Relaxed point defects in SiZn2AlPSe4 (I-4)

Each is one defect in a periodic cell, named by the atoms that it adds and removes. Nearby atoms may have rearranged, and its site needn't be the most stable one. Unless it was free, the lattice is the bulk crystal's, which may come from another functional.

Zn in place of one Se atom (Al16P16Se63Si16Zn33, charge +2), relaxed in r2SCAN:
144
Lattice="10.8384 0 0 0 10.8384 0 2.7096 2.7096 27.6397" pbc="T T T"
Si 0.042 5.365 0.011
Zn 8.228 2.695 0.06
P 1.296 1.295 1.275
P 6.7 1.361 1.297
P 4.169 4.025 1.257
P 1.271 6.775 1.312
P 6.727 6.756 1.303
P 4.209 9.424 1.266
P 9.588 9.455 1.289
P 9.722 3.987 1.409
Zn 3.001 5.683 2.35
Zn 8.17 5.347 2.52
Zn 2.699 10.717 2.475
Zn 8.149 10.831 2.545
Si 5.458 2.741 2.558
Si 5.484 8.136 2.587
Si 10.859 8.142 2.594
Si 11.001 2.594 2.721
Se 4.002 1.508 3.93
Se 9.408 1.519 4.019
Se 6.826 3.856 4.013
Se 4.051 7.019 4.034
Se 9.394 6.99 3.951
Se 1.415 9.266 4.03
Se 6.834 9.326 4.016
Zn 1.897 2.723 4.511
Zn 5.433 5.424 5.298
Zn 10.716 10.736 5.265
Zn 5.432 10.813 5.376
Zn 10.51 5.861 5.716
Se 1.301 1.426 6.673
Se 6.811 1.453 6.718
Se 3.878 4.051 6.654
Se 9.336 4.052 6.711
Se 6.797 6.856 6.741
Se 3.952 9.448 6.726
Se 1.434 6.973 6.799
Se 9.348 9.419 6.783
Al 5.356 2.743 8.151
Al 10.76 2.786 8.207
Al 2.663 5.46 8.214
Al 8.052 5.469 8.23
Al 5.38 8.153 8.214
Al 2.714 10.876 8.183
Al 8.069 10.874 8.21
Al 10.792 8.218 8.29
Se 4.078 1.345 9.607
Se 9.5 1.332 9.62
Se 1.249 4.169 9.624
Se 6.63 4.164 9.617
Se 4.083 6.725 9.644
Se 6.659 9.593 9.646
Se 9.499 6.725 9.663
Se 1.27 9.675 9.66
Zn 2.663 2.743 11.115
Zn 8.068 2.746 11.092
Zn 2.673 8.178 11.096
Zn 8.077 8.165 11.112
Se 6.566 1.355 12.398
Se 11.984 1.357 12.399
Se 4.2 4.109 12.406
Se 9.611 4.107 12.396
Se 6.565 6.774 12.404
Se 11.996 6.786 12.391
Se 4.206 9.53 12.409
Se 9.618 9.531 12.404
Si 5.387 2.73 13.827
Si 10.802 2.735 13.821
Zn 8.097 5.447 13.82
Zn 2.679 5.452 13.82
Si 5.389 8.151 13.83
Si 10.809 8.153 13.821
Zn 2.678 10.867 13.82
Zn 8.096 10.868 13.821
Se 4.015 1.543 15.225
Se 9.436 1.544 15.223
Se 6.765 3.917 15.218
Se 12.182 3.921 15.212
Se 4.015 6.964 15.227
Se 9.439 6.963 15.219
Se 6.769 9.337 15.221
Se 12.184 9.339 15.217
Zn 5.396 5.44 16.587
Zn 10.818 5.444 16.586
Zn 5.398 10.861 16.586
Zn 10.815 10.861 16.587
Se 3.987 4.002 17.989
Se 9.407 4.005 17.987
Se 6.852 6.839 17.983
Se 12.273 6.838 17.986
Se 3.99 9.422 17.989
Se 9.407 9.422 17.989
Se 6.853 12.256 17.987
Se 12.271 12.258 17.983
Al 5.425 2.712 19.438
Al 10.843 2.713 19.435
Al 2.712 5.417 19.438
Al 8.129 5.42 19.436
Al 5.427 8.132 19.438
Al 10.845 8.132 19.436
Al 2.71 10.838 19.435
Al 8.13 10.837 19.439
Se 6.713 4.146 20.895
Se 12.129 4.145 20.895
Se 4.155 6.675 20.886
Se 9.572 6.677 20.884
Se 6.714 9.563 20.9
Se 12.13 9.566 20.896
Se 4.148 12.096 20.886
Se 9.571 12.097 20.886
Zn 2.721 2.691 22.262
Zn 8.149 2.699 22.261
Zn 2.727 8.111 22.255
Zn 8.155 8.116 22.265
Se 4.268 4.08 23.63
Se 9.696 4.084 23.632
Se 6.637 6.711 23.642
Se 12.036 6.714 23.624
Se 4.277 9.49 23.629
Se 9.703 9.492 23.646
Se 6.616 12.135 23.62
Se 12.039 12.13 23.642
Si 5.444 2.684 25.018
Si 10.864 2.69 25.029
Zn 2.733 5.401 25.05
Si 5.449 8.1 25.024
Si 10.881 8.099 25.038
Zn 8.162 10.831 25.045
Zn 8.184 5.405 25.074
Zn 2.738 10.793 25.062
P 6.786 3.959 26.33
P 12.205 3.962 26.342
P 4.114 6.83 26.345
P 6.795 9.376 26.327
P 4.111 12.241 26.333
P 9.532 12.258 26.347
P 9.575 6.824 26.382
P 12.217 9.353 26.368
Zn 5.423 5.367 27.617
Si 8.177 8.119 27.603
Zn 5.453 10.807 27.614
Zn 10.871 10.809 27.629
Si 2.727 13.508 27.602
Si 8.157 13.537 27.61

Zn in place of one Se atom (Al16P16Se63Si16Zn33, charge -2), loosely relaxed in r2SCAN:
144
Lattice="10.8384 0 0 0 10.8384 0 2.7096 2.7096 27.6397" pbc="T T T"
Si 0.004 0.004 0.005
Si 5.422 0.007 0.007
Zn 2.713 2.718 0.001
Zn 8.132 2.716 0
Si 0.003 5.423 0.007
Si 5.421 5.422 0.005
Zn 2.712 8.135 0.001
Zn 8.132 8.137 0
P 1.277 1.378 1.286
P 6.696 1.379 1.29
P 4.152 4.052 1.291
P 9.573 4.052 1.287
P 1.275 6.797 1.29
P 6.695 6.795 1.282
P 4.153 9.473 1.285
P 9.573 9.473 1.287
Si 5.428 2.719 2.592
Si 10.851 2.72 2.587
Zn 2.719 5.429 2.562
Zn 8.143 5.434 2.555
Si 5.431 8.14 2.581
Si 10.845 8.14 2.59
Zn 2.724 10.854 2.559
Zn 8.143 10.852 2.561
Se 4.035 1.553 4.001
Se 9.447 1.565 3.992
Se 1.418 3.876 3.993
Se 6.839 3.886 3.985
Se 4.029 6.985 3.986
Se 9.444 6.98 3.995
Se 1.415 9.306 3.985
Se 6.841 9.292 3.983
Zn 10.857 5.434 5.317
Zn 5.45 5.455 5.306
Zn 5.46 10.848 5.319
Zn 10.852 10.856 5.317
Se 1.441 1.424 6.737
Se 6.941 1.419 6.675
Se 4.023 4.041 6.683
Se 9.441 4.034 6.746
Se 1.459 6.877 6.681
Se 6.885 6.859 6.733
Se 4.033 9.429 6.718
Se 9.442 9.448 6.748
Al 5.489 2.739 8.101
Al 2.745 5.464 8.147
Al 10.895 2.764 8.219
Al 8.17 5.456 8.205
Al 5.464 8.16 8.2
Al 10.894 8.154 8.183
Al 2.773 10.868 8.179
Al 8.18 10.877 8.211
Se 4.264 1.291 9.523
Se 1.364 4.204 9.592
Se 6.72 4.167 9.597
Se 4.151 6.733 9.615
Se 9.604 6.732 9.639
Se 1.337 9.593 9.625
Se 6.774 9.577 9.649
Se 9.577 1.342 9.668
Zn 2.596 2.451 10.94
Zn 8.102 2.768 11.098
Zn 2.727 8.151 11.081
Zn 8.217 8.177 11.101
Zn 12.048 1.237 12.38
Se 6.6 1.34 12.422
Se 4.14 3.982 12.37
Se 6.667 6.752 12.379
Se 12.015 6.788 12.425
Se 4.257 9.46 12.442
Se 9.555 4.117 12.467
Se 9.721 9.599 12.479
Zn 2.612 10.77 13.734
Si 10.712 2.553 13.789
Si 5.362 2.699 13.814
Zn 2.645 5.316 13.798
Zn 8.087 5.421 13.827
Si 5.426 8.075 13.79
Si 10.864 8.14 13.889
Zn 8.097 10.862 13.89
Se 12.132 3.833 15.208
Se 6.741 3.896 15.231
Se 4.025 6.877 15.182
Se 9.434 6.95 15.242
Se 6.773 9.269 15.236
Se 4.016 12.319 15.212
Se 9.285 1.528 15.39
Se 12.222 9.23 15.353
Zn 10.851 5.404 16.514
Zn 5.406 10.84 16.525
Zn 10.778 10.827 16.511
Zn 5.377 5.4 16.568
Se 3.963 3.987 18.022
Se 9.409 4.026 18.017
Se 6.813 6.814 18.015
Se 12.241 6.808 18.029
Se 3.989 9.427 18.006
Se 9.397 9.415 18.038
Se 6.814 12.232 18.036
Se 12.225 12.225 18.003
Al 10.824 2.703 19.445
Al 2.685 10.831 19.442
Al 5.397 2.698 19.462
Al 2.692 5.406 19.464
Al 8.11 5.412 19.458
Al 5.401 8.127 19.454
Al 10.824 8.117 19.464
Al 8.114 10.829 19.466
Se 6.69 4.138 20.918
Se 12.11 4.132 20.919
Se 4.122 6.684 20.915
Se 9.532 6.679 20.922
Se 6.688 9.555 20.923
Se 12.116 9.557 20.917
Se 4.106 12.096 20.913
Se 9.54 12.108 20.916
Zn 2.699 2.701 22.312
Zn 8.121 2.706 22.311
Zn 2.703 8.123 22.31
Zn 8.119 8.123 22.314
Se 4.245 4.1 23.642
Se 9.667 4.102 23.644
Se 6.578 6.73 23.647
Se 12 6.732 23.646
Se 4.246 9.52 23.644
Se 9.666 9.521 23.644
Se 11.997 12.149 23.648
Se 6.578 12.151 23.644
Si 5.416 2.71 25.055
Si 10.834 2.709 25.057
Zn 2.705 5.416 25.075
Zn 8.124 5.416 25.075
Si 5.415 8.128 25.056
Si 10.835 8.129 25.056
Zn 2.705 10.836 25.075
Zn 8.124 10.837 25.075
P 6.758 3.98 26.35
P 12.178 3.978 26.349
P 4.074 6.86 26.348
P 9.493 6.859 26.347
P 6.759 9.397 26.349
P 12.178 9.398 26.35
P 4.075 12.278 26.347
P 9.492 12.28 26.35

Zn in place of one Se atom (Al16P16Se63Si16Zn33, charge +1, atomic moments summing to 0.5 μB), relaxed in r2SCAN:
144
Lattice="10.8384 0 0 0 10.8384 0 2.7096 2.7096 27.6397" pbc="T T T"
Zn 8.134 2.673 0.043
Si 0.006 5.359 0.02
Si 5.4 5.41 0.018
Zn 2.707 8.082 0.005
Zn 8.112 8.082 -0.002
P 1.252 1.265 1.237
P 6.645 1.349 1.322
P 4.094 4.038 1.32
P 1.262 6.74 1.339
P 6.689 6.755 1.332
P 4.156 9.43 1.298
P 9.548 9.419 1.303
P 9.626 3.981 1.35
Zn 2.677 10.773 2.521
Si 10.898 2.566 2.604
Si 5.39 2.728 2.592
Zn 8.156 5.366 2.563
Zn 2.8 5.532 2.611
Si 5.439 8.133 2.613
Si 10.83 8.105 2.613
Zn 8.119 10.815 2.554
Se 9.407 1.512 4.011
Se 3.867 1.635 3.972
Se 6.808 3.841 4.011
Se 9.506 6.873 4.033
Se 1.395 9.271 4.015
Se 6.796 9.336 4.032
Se 4.035 7.019 4.071
Zn 1.728 3.479 4.278
Zn 5.45 5.431 5.311
Zn 10.792 10.803 5.301
Zn 11.044 5.48 5.373
Zn 5.383 10.903 5.355
Se 1.39 1.481 6.649
Se 6.849 1.467 6.712
Se 3.975 4.063 6.73
Se 9.474 4.071 6.666
Se 6.845 6.869 6.722
Se 9.391 9.432 6.746
Se 3.982 9.474 6.731
Se 1.506 6.939 6.793
Al 5.43 2.758 8.178
Al 10.827 2.768 8.168
Al 2.728 5.474 8.232
Al 8.169 5.478 8.153
Al 5.425 8.166 8.193
Al 10.84 8.194 8.217
Al 2.72 10.915 8.156
Al 8.123 10.877 8.179
Se 4.132 1.331 9.609
Se 9.553 1.324 9.604
Se 1.283 4.176 9.625
Se 6.746 4.191 9.592
Se 9.564 6.734 9.638
Se 6.705 9.61 9.631
Se 1.297 9.658 9.624
Se 4.154 6.741 9.663
Zn 2.706 8.19 11.05
Zn 2.7 2.741 11.054
Zn 8.128 2.745 11.052
Zn 8.121 8.164 11.054
Se 6.608 1.373 12.39
Se 12.025 1.368 12.394
Se 4.225 4.104 12.392
Se 9.643 4.109 12.402
Se 6.609 6.788 12.397
Se 12.033 6.799 12.387
Se 4.229 9.536 12.409
Se 9.642 9.53 12.399
Si 5.418 2.738 13.812
Si 10.836 2.737 13.813
Zn 2.705 5.45 13.804
Zn 8.122 5.451 13.814
Si 5.419 8.156 13.815
Si 10.838 8.158 13.81
Zn 2.701 10.87 13.816
Zn 8.12 10.869 13.81
Se 4.045 1.55 15.218
Se 9.462 1.548 15.217
Se 6.787 3.924 15.222
Se 12.207 3.927 15.217
Se 4.042 6.967 15.216
Se 9.467 6.968 15.215
Se 6.788 9.344 15.223
Se 12.204 9.344 15.223
Zn 5.404 5.439 16.581
Zn 10.829 5.44 16.582
Zn 5.408 10.859 16.583
Zn 10.822 10.857 16.583
Se 3.985 4 17.987
Se 9.406 4.003 17.988
Se 6.848 6.836 17.995
Se 12.271 6.836 17.995
Se 3.988 9.421 17.991
Se 9.404 9.419 17.99
Se 6.85 12.255 17.996
Se 12.267 12.253 17.995
Al 5.411 2.705 19.441
Al 10.832 2.705 19.442
Al 2.703 5.407 19.441
Al 8.123 5.411 19.441
Al 5.413 8.123 19.444
Al 10.832 8.124 19.442
Al 2.702 10.827 19.443
Al 8.123 10.828 19.442
Se 6.702 4.135 20.896
Se 12.125 4.131 20.9
Se 4.128 6.676 20.893
Se 9.545 6.684 20.894
Se 12.125 9.547 20.901
Se 6.707 9.552 20.9
Se 4.127 12.099 20.893
Se 9.546 12.101 20.893
Zn 2.699 2.681 22.301
Zn 8.118 2.689 22.295
Zn 2.696 8.091 22.301
Zn 8.126 8.111 22.305
Se 4.244 4.069 23.649
Se 9.661 4.078 23.641
Se 6.588 6.703 23.639
Se 4.248 9.484 23.635
Se 6.581 12.121 23.631
Se 11.998 12.116 23.642
Se 11.989 6.697 23.651
Se 9.673 9.492 23.662
Si 5.408 2.664 25.042
Si 10.823 2.676 25.037
Si 5.414 8.091 25.041
Zn 2.694 5.377 25.075
Zn 8.125 5.392 25.076
Si 10.825 8.086 25.066
Zn 2.694 10.773 25.064
Zn 8.122 10.818 25.07
P 6.748 3.946 26.344
P 4.075 6.819 26.347
P 6.754 9.371 26.344
P 4.068 12.208 26.335
P 12.154 3.938 26.355
P 9.489 6.82 26.393
P 12.175 9.344 26.375
P 9.491 12.25 26.358
Zn 5.397 5.371 27.634
Si 8.114 13.522 27.636
Si 13.518 13.467 27.604

Zn in place of one Se atom (Al16P16Se63Si16Zn33, charge -1, atomic moments summing to 0.5 μB), relaxed in r2SCAN:
144
Lattice="10.8384 0 0 0 10.8384 0 2.7096 2.7096 27.6397" pbc="T T T"
Si 0.006 0.007 0.001
Si 5.424 0.009 0.003
Zn 2.716 2.72 0.001
Zn 8.135 2.721 0.002
Si 0.005 5.427 0.003
Si 5.424 5.425 0.001
Zn 2.715 8.139 0.002
Zn 8.135 8.14 0.001
P 1.275 1.379 1.293
P 6.694 1.38 1.295
P 4.161 4.056 1.297
P 9.579 4.058 1.296
P 1.274 6.799 1.296
P 6.694 6.797 1.291
P 4.16 9.478 1.294
P 9.58 9.478 1.296
Si 5.432 2.721 2.602
Si 10.852 2.722 2.596
Zn 2.721 5.431 2.562
Zn 8.143 5.436 2.562
Si 5.433 8.142 2.592
Si 10.849 8.141 2.6
Zn 2.724 10.853 2.562
Zn 8.143 10.854 2.561
Se 4.037 1.553 4.006
Se 9.446 1.568 3.998
Se 1.425 3.873 3.998
Se 6.844 3.883 3.996
Se 4.028 6.986 3.992
Se 9.448 6.981 4.004
Se 1.422 9.299 3.997
Se 6.852 9.287 3.989
Zn 5.444 5.449 5.311
Zn 10.86 5.428 5.319
Zn 5.466 10.845 5.318
Zn 10.854 10.854 5.316
Se 1.442 1.418 6.741
Se 6.939 1.413 6.692
Se 4.022 4.03 6.7
Se 1.459 6.843 6.72
Se 6.883 6.848 6.735
Se 4.036 9.422 6.715
Se 9.448 4.029 6.759
Se 9.45 9.446 6.755
Al 5.488 2.731 8.114
Al 10.893 2.747 8.224
Al 2.744 5.428 8.184
Al 8.17 5.451 8.209
Al 5.46 8.147 8.197
Al 10.89 8.144 8.194
Al 2.771 10.852 8.172
Al 8.186 10.868 8.217
Se 4.271 1.257 9.533
Se 1.384 4.132 9.642
Se 6.713 4.17 9.603
Se 4.156 6.716 9.626
Se 1.337 9.59 9.63
Se 6.771 9.57 9.643
Se 9.58 1.333 9.683
Se 9.608 6.715 9.652
Zn 2.693 2.425 11.005
Zn 8.095 2.766 11.087
Zn 2.727 8.135 11.066
Zn 8.211 8.173 11.084
Se 6.6 1.34 12.421
Zn 12.011 1.263 12.423
Se 4.149 3.999 12.376
Se 6.665 6.756 12.385
Se 12.016 6.786 12.42
Se 4.297 9.442 12.39
Se 9.541 4.128 12.459
Se 9.708 9.603 12.463
Zn 2.722 10.786 13.672
Si 10.659 2.592 13.816
Si 5.377 2.706 13.811
Zn 2.628 5.317 13.806
Zn 8.092 5.439 13.842
Si 5.423 8.07 13.796
Si 10.869 8.158 13.864
Zn 8.093 10.857 13.89
Se 12.112 3.837 15.215
Se 6.737 3.908 15.233
Se 4.011 6.883 15.179
Se 9.454 6.974 15.236
Se 6.76 9.271 15.235
Se 4.01 12.324 15.193
Se 12.235 9.317 15.273
Se 9.262 1.537 15.395
Zn 10.837 5.409 16.532
Zn 5.384 10.83 16.54
Zn 10.772 10.844 16.518
Zn 5.364 5.405 16.574
Se 3.95 3.982 18.009
Se 9.395 4.021 18.01
Se 6.811 6.819 18.001
Se 12.24 6.82 18.013
Se 3.971 9.416 18.002
Se 9.394 9.413 18.016
Se 6.802 12.23 18.021
Se 12.225 12.23 17.995
Al 10.817 2.703 19.438
Al 8.099 5.412 19.45
Al 5.395 8.122 19.446
Al 2.677 10.829 19.439
Al 5.387 2.699 19.454
Al 2.686 5.41 19.45
Al 10.816 8.117 19.454
Al 8.108 10.826 19.451
Se 6.684 4.134 20.91
Se 12.106 4.134 20.906
Se 4.113 6.684 20.908
Se 9.523 6.681 20.91
Se 6.686 9.553 20.909
Se 12.11 9.553 20.91
Se 4.098 12.099 20.906
Se 9.53 12.108 20.904
Zn 2.695 2.707 22.305
Zn 8.12 2.709 22.304
Zn 2.703 8.127 22.307
Zn 8.117 8.127 22.307
Se 4.245 4.104 23.638
Se 9.666 4.105 23.643
Se 6.578 6.73 23.642
Se 12 6.732 23.643
Se 4.248 9.525 23.643
Se 9.665 9.525 23.64
Se 11.996 12.15 23.643
Se 6.58 12.151 23.642
Si 5.416 2.712 25.045
Si 10.835 2.711 25.048
Si 5.417 8.13 25.047
Si 10.836 8.132 25.046
Zn 2.707 5.42 25.074
Zn 8.125 5.421 25.074
Zn 2.705 10.84 25.074
Zn 8.125 10.84 25.074
P 6.758 3.982 26.348
P 12.177 3.981 26.35
P 4.079 6.863 26.349
P 9.498 6.862 26.348
P 6.758 9.4 26.349
P 12.177 9.4 26.35
P 4.079 12.281 26.347
P 9.497 12.283 26.35

Zn in place of one P atom (Al16P15Se64Si16Zn33, charge +1), loosely relaxed in r2SCAN:
144
Lattice="10.8384 0 0 0 10.8384 0 2.7096 2.7096 27.6397" pbc="T T T"
Zn 8.201 2.667 0.041
Si 5.42 5.368 0.002
Si 10.825 5.383 0.021
P 4.237 9.349 1.195
P 9.471 9.383 1.189
P 6.689 1.353 1.309
P 6.703 6.715 1.297
P 1.276 6.774 1.283
P 9.624 4.027 1.367
P 4.138 4.051 1.363
Zn 0.891 0.87 1.804
Si 10.782 8.128 2.482
Si 5.462 2.726 2.617
Zn 2.689 5.449 2.625
Zn 8.184 5.42 2.579
Si 5.473 8.075 2.589
Zn 8.179 10.841 2.552
Si 10.957 2.832 2.776
Zn 3.338 10.593 2.84
Se 1.216 9.76 3.65
Se 9.344 1.658 4.038
Se 6.799 3.939 4.032
Se 3.979 7.058 4.004
Se 9.455 7.062 4.004
Se 6.819 9.318 3.987
Se 4.012 1.633 4.072
Se 1.425 4.055 4.203
Zn 5.381 5.5 5.355
Zn 10.819 5.574 5.432
Zn 5.455 10.856 5.398
Zn 10.707 11.043 5.454
Se 1.433 1.491 6.779
Se 6.849 1.472 6.766
Se 3.985 4.073 6.775
Se 9.398 4.086 6.768
Se 6.838 6.891 6.758
Se 1.44 6.971 6.783
Se 3.974 9.479 6.761
Se 9.402 9.474 6.765
Al 5.412 2.771 8.228
Al 10.827 2.793 8.228
Al 2.699 5.499 8.22
Al 8.111 5.481 8.229
Al 5.411 8.183 8.22
Al 2.699 10.89 8.234
Al 8.12 10.891 8.229
Al 10.835 8.21 8.257
Se 4.132 1.322 9.658
Se 9.552 1.329 9.655
Se 1.283 4.218 9.666
Se 6.7 4.197 9.672
Se 4.136 6.743 9.665
Se 9.542 6.75 9.666
Se 1.283 9.638 9.697
Se 6.699 9.614 9.665
Zn 2.692 2.745 11.065
Zn 8.116 2.742 11.076
Zn 2.702 8.162 11.08
Zn 8.112 8.165 11.086
Se 6.602 1.36 12.412
Se 12.02 1.364 12.408
Se 4.219 4.092 12.425
Se 9.642 4.095 12.427
Se 6.599 6.779 12.415
Se 12.021 6.781 12.412
Se 4.225 9.516 12.432
Se 9.642 9.518 12.429
Si 5.412 2.72 13.834
Si 10.833 2.721 13.835
Zn 2.699 5.442 13.822
Zn 8.118 5.442 13.823
Si 5.413 8.139 13.839
Si 10.831 8.14 13.835
Zn 2.697 10.865 13.821
Zn 8.117 10.862 13.824
Se 4.039 1.529 15.239
Se 9.459 1.529 15.238
Se 6.796 3.902 15.231
Se 12.214 3.906 15.233
Se 4.037 6.948 15.241
Se 9.459 6.948 15.239
Se 6.796 9.323 15.235
Se 12.215 9.324 15.23
Zn 5.399 5.399 16.574
Zn 10.818 5.402 16.578
Zn 5.397 10.819 16.577
Zn 10.819 10.82 16.574
Se 3.979 3.965 17.983
Se 9.398 3.971 17.99
Se 6.842 6.802 17.987
Se 12.262 6.805 17.989
Se 3.979 9.391 17.995
Se 9.401 9.393 17.991
Se 6.841 12.22 17.991
Se 12.261 12.218 17.993
Al 5.411 2.677 19.432
Al 10.83 2.676 19.433
Al 2.699 5.378 19.427
Al 8.12 5.386 19.433
Al 5.411 8.092 19.435
Al 10.83 8.096 19.435
Al 2.699 10.8 19.442
Al 8.118 10.801 19.438
Se 6.694 4.117 20.886
Se 12.109 4.118 20.888
Se 4.134 6.633 20.879
Se 9.549 6.649 20.888
Se 6.696 9.526 20.896
Se 12.119 9.522 20.9
Se 4.13 12.071 20.889
Se 9.549 12.069 20.886
Zn 2.692 2.667 22.259
Zn 8.111 2.664 22.254
Zn 2.686 8.039 22.259
Zn 8.113 8.072 22.271
Se 4.244 4.05 23.623
Se 9.63 4.052 23.635
Se 6.595 6.654 23.642
Se 11.989 6.653 23.625
Se 4.258 9.399 23.598
Se 9.666 9.445 23.634
Se 6.579 12.092 23.594
Se 11.984 12.108 23.593
Si 5.383 2.612 24.996
Si 10.835 2.663 25.013
Si 5.412 8.037 25.034
Si 10.82 8.038 25.037
Zn 2.675 10.712 24.958
Zn 8.105 10.773 25.024
Zn 2.677 5.332 25.055
Zn 8.114 5.352 25.089
P 4.053 12.119 26.218
P 12.18 3.895 26.343
P 6.759 9.322 26.329
P 12.169 9.32 26.315
P 9.482 12.225 26.296
P 6.713 3.871 26.364
P 4.035 6.78 26.361
P 9.503 6.772 26.382
Zn 5.603 5.521 27.51
Si 2.725 13.374 27.537
Zn 10.776 10.734 27.567
Zn 5.396 10.779 27.569
Si 8.179 13.513 27.614

Zn in place of one P atom (Al16P15Se64Si16Zn33, charge +3), relaxed in r2SCAN:
144
Lattice="10.8384 0 0 0 10.8384 0 2.7096 2.7096 27.6397" pbc="T T T"
Zn 8.14 2.676 -0.002
P 4.23 9.344 1.201
P 9.488 9.398 1.232
P 6.674 1.35 1.29
P 9.575 4.045 1.291
P 6.713 6.719 1.306
P 1.288 6.758 1.278
P 4.157 4.063 1.353
Zn 0.545 0.615 2.108
Si 10.792 8.065 2.509
Si 5.449 2.707 2.616
Zn 2.712 5.443 2.619
Zn 8.148 5.395 2.609
Si 5.462 8.062 2.601
Zn 8.07 10.792 2.555
Si 10.819 2.881 2.729
Zn 3.309 10.581 2.84
Se 1.229 9.647 3.743
Se 9.366 1.596 4.011
Se 6.816 3.881 4.034
Se 3.985 7.026 4.018
Se 9.457 6.999 4.012
Se 6.801 9.286 4.019
Se 4.013 1.606 4.076
Se 1.411 3.954 4.112
Zn 5.402 5.473 5.39
Zn 10.829 5.501 5.454
Zn 5.447 10.84 5.456
Zn 10.716 11.002 5.587
Se 1.451 1.489 6.791
Se 6.87 1.455 6.769
Se 3.985 4.048 6.763
Se 9.402 4.035 6.765
Se 1.444 6.924 6.759
Se 6.85 6.87 6.758
Se 3.964 9.444 6.766
Se 9.371 9.43 6.776
Al 5.414 2.748 8.233
Al 2.708 5.473 8.228
Al 8.116 5.453 8.234
Al 5.415 8.159 8.233
Al 10.833 2.773 8.263
Al 10.838 8.167 8.256
Al 2.712 10.866 8.251
Al 8.115 10.87 8.259
Se 4.139 1.304 9.668
Se 9.554 1.307 9.673
Se 1.288 4.208 9.677
Se 6.7 4.175 9.667
Se 4.137 6.724 9.669
Se 9.544 6.724 9.669
Se 1.278 9.608 9.682
Se 6.691 9.594 9.677
Zn 2.708 2.743 11.085
Zn 8.118 2.737 11.1
Zn 2.705 8.154 11.094
Zn 8.119 8.155 11.1
Se 6.604 1.353 12.419
Se 12.03 1.362 12.412
Se 4.235 4.095 12.427
Se 9.653 4.096 12.424
Se 6.603 6.773 12.422
Se 12.025 6.776 12.417
Se 4.232 9.514 12.427
Se 9.653 9.514 12.426
Si 5.42 2.72 13.841
Si 10.842 2.723 13.837
Zn 2.711 5.441 13.825
Zn 8.13 5.439 13.826
Si 5.419 8.142 13.842
Si 10.84 8.14 13.84
Zn 2.711 10.863 13.824
Zn 8.131 10.859 13.826
Se 4.043 1.534 15.244
Se 9.465 1.534 15.239
Se 6.806 3.905 15.235
Se 12.225 3.906 15.234
Se 4.043 6.952 15.242
Se 9.463 6.952 15.242
Se 6.808 9.324 15.234
Se 12.224 9.328 15.232
Zn 5.419 5.418 16.568
Zn 10.84 5.418 16.569
Zn 5.421 10.836 16.568
Zn 10.838 10.838 16.569
Se 3.985 3.987 17.979
Se 9.406 3.99 17.981
Se 6.859 6.833 17.984
Se 12.277 6.832 17.985
Se 3.988 9.408 17.981
Se 9.406 9.408 17.984
Se 6.861 12.247 17.985
Se 12.277 12.251 17.986
Al 5.421 2.697 19.416
Al 10.835 2.697 19.421
Al 2.708 5.404 19.42
Al 8.129 5.406 19.422
Al 5.418 8.116 19.422
Al 10.838 8.116 19.423
Al 2.707 10.819 19.42
Al 8.129 10.821 19.428
Se 6.694 4.144 20.882
Se 12.11 4.146 20.883
Se 4.146 6.661 20.884
Se 9.559 6.669 20.886
Se 6.701 9.555 20.891
Se 12.12 9.557 20.891
Se 4.152 12.074 20.875
Se 9.564 12.086 20.889
Zn 2.713 2.685 22.184
Zn 8.117 2.685 22.215
Zn 2.694 8.086 22.222
Zn 8.124 8.103 22.236
Se 4.242 4.074 23.596
Se 9.643 4.079 23.621
Se 6.598 6.682 23.623
Se 11.997 6.7 23.614
Se 4.255 9.465 23.62
Se 9.676 9.492 23.618
Se 6.584 12.121 23.596
Se 12.027 12.135 23.604
Si 5.391 2.663 24.972
Si 10.817 2.669 24.982
Zn 2.686 5.358 25.007
Si 5.414 8.063 25.012
Si 10.819 8.081 25.012
Zn 2.68 10.754 24.995
Zn 8.105 10.783 25.009
Zn 8.113 5.371 25.062
P 12.164 3.938 26.321
P 4.036 6.795 26.332
P 9.496 6.808 26.346
P 6.761 9.337 26.32
P 12.169 9.359 26.329
P 4.075 12.199 26.283
P 9.48 12.242 26.292
P 6.719 3.895 26.352
Zn 5.636 5.575 27.465
Si 13.467 13.391 27.5
Si 2.709 8.11 27.629
Si 8.137 8.095 27.627
Zn 5.406 10.777 27.574
Zn 10.748 10.755 27.56
Si 8.157 13.514 27.605
